Relaxed crystal structures

ThTc2 (P63/mmc), relaxed in PBEsol:
{"group": "P6_3/mmc", "cell": {"a": 5.198, "c": 9.616}, "sites": [["Th", "4f", "1/3", "2/3", 0.0629], ["Tc", "2a", 0, 0, 0], ["Tc", "6h", 0.8307, 0.6614, 0.25]]}

Tc4RuB2 (C2/c), relaxed in r2SCAN:
{"group": "C2/c", "cell": {"a": 12.694, "b": 4.85, "c": 5.404, "beta": 97.02}, "sites": [["Tc", "8f", 0.0987, 0.0875, 0.4277], ["Tc", "8f", 0.2182, 0.5971, 0.3035], ["Ru", "4e", 0, 0.5858, 0.25], ["B", "8f", 0.1108, 0.3259, 0.0815]]}

TcAs (P-62c), relaxed in r2SCAN:
{"group": "P-62c", "cell": {"a": 6.078, "c": 11.946}, "sites": [["Tc", "12i", 0.3801, 0.055, 0.128], ["As", "2a", 0, 0, 0], ["As", "4f", "1/3", "2/3", 0.0207], ["As", "6h", 0.6628, 0.9682, 0.25]]}
